Relaxed structures: Si0.9375Sn0.0625/Si0.78125Ge0.21875 on Si0.75Ge0.25(001)

Each layer is strained to the substrate's lattice, and an alloy is one quasirandom cell.

A superlattice of the two layers (Ge9Si85Sn2), relaxed in r2SCAN:
96
Lattice="7.7584 0 0 0 7.7584 0 0 0 32.9171" pbc="T T T"
Si 7.75 0.002 0.734
Si 3.897 3.88 0.689
Si 7.738 3.874 0.703
Si 3.885 7.754 0.708
Si 1.945 3.883 2.01
Si 5.811 3.877 2.08
Si 1.948 7.751 2.07
Si 5.809 7.758 2.087
Si 5.802 1.94 3.436
Si 1.954 1.97 3.376
Si 1.941 5.785 3.4
Si 5.814 5.816 3.448
Si 0.024 1.961 4.722
Si 3.852 1.961 4.786
Si 0.021 5.793 4.779
Si 3.854 5.793 4.789
Si 0.112 0.028 6.037
Si 0.004 3.843 6.146
Si 3.758 7.757 6.089
Si 3.875 3.876 6.195
Si 1.91 0.027 7.524
Sn 5.837 0.025 7.539
Si 5.842 3.845 7.54
Si 1.916 3.857 7.534
Si 1.823 5.82 8.83
Si 1.934 1.946 8.945
Si 5.945 5.692 8.945
Si 5.816 2.057 9.06
Si 0.035 5.793 10.347
Si 0.023 1.966 10.355
Si 3.852 1.969 10.369
Sn 3.854 5.801 10.352
Si 0.005 0.003 11.688
Si 0.038 3.877 11.746
Si 3.879 0.12 11.805
Si 3.849 3.769 11.855
Si 1.912 0.025 13.106
Si 5.85 0.023 13.095
Si 5.844 3.861 13.108
Si 1.918 3.858 13.174
Si 5.825 5.826 14.442
Si 1.905 1.924 14.515
Si 5.857 1.937 14.478
Si 1.935 5.837 14.467
Si 3.893 1.911 15.8
Si 7.753 5.824 15.827
Si 3.887 5.85 15.801
Si 7.747 1.938 15.879
Si 3.894 0.003 17.185
Ge 3.887 3.879 17.179
Si 7.752 3.891 17.207
Si 7.746 7.749 17.201
Si 1.941 0.019 18.52
Si 1.923 3.863 18.558
Si 5.837 3.887 18.585
Si 5.82 7.753 18.566
Si 1.935 1.927 19.904
Si 5.826 1.935 19.92
Ge 1.942 5.833 19.923
Si 5.82 5.826 19.94
Si 0.006 1.933 21.278
Si 3.876 1.912 21.256
Si 3.899 5.848 21.305
Si 7.742 5.827 21.309
Si 0.024 3.874 22.634
Ge 3.856 3.866 22.646
Si 3.882 0.016 22.666
Si 7.757 0.008 22.653
Si 1.931 0.022 24.01
Si 5.829 0.027 24.016
Si 1.909 3.858 24.036
Ge 5.852 3.855 24.044
Si 1.905 1.932 25.39
Si 5.853 1.907 25.415
Ge 1.931 5.827 25.414
Ge 5.827 5.856 25.442
Si 0.002 1.928 26.793
Ge 3.877 1.909 26.762
Si 0.007 5.828 26.843
Si 3.872 5.845 26.815
Si 0.006 0.011 28.178
Ge 3.881 3.89 28.189
Si 7.756 3.866 28.164
Si 3.873 7.746 28.19
Si 1.936 0.025 29.535
Si 5.822 0.002 29.532
Si 1.908 3.851 29.545
Si 5.85 3.874 29.56
Si 1.934 1.936 30.917
Si 5.823 1.929 30.902
Ge 1.927 5.82 30.913
Si 5.831 5.826 30.897
Si 3.886 1.935 32.26
Si 7.75 1.928 32.273
Si 3.911 5.821 32.266
Si 7.725 5.827 32.295
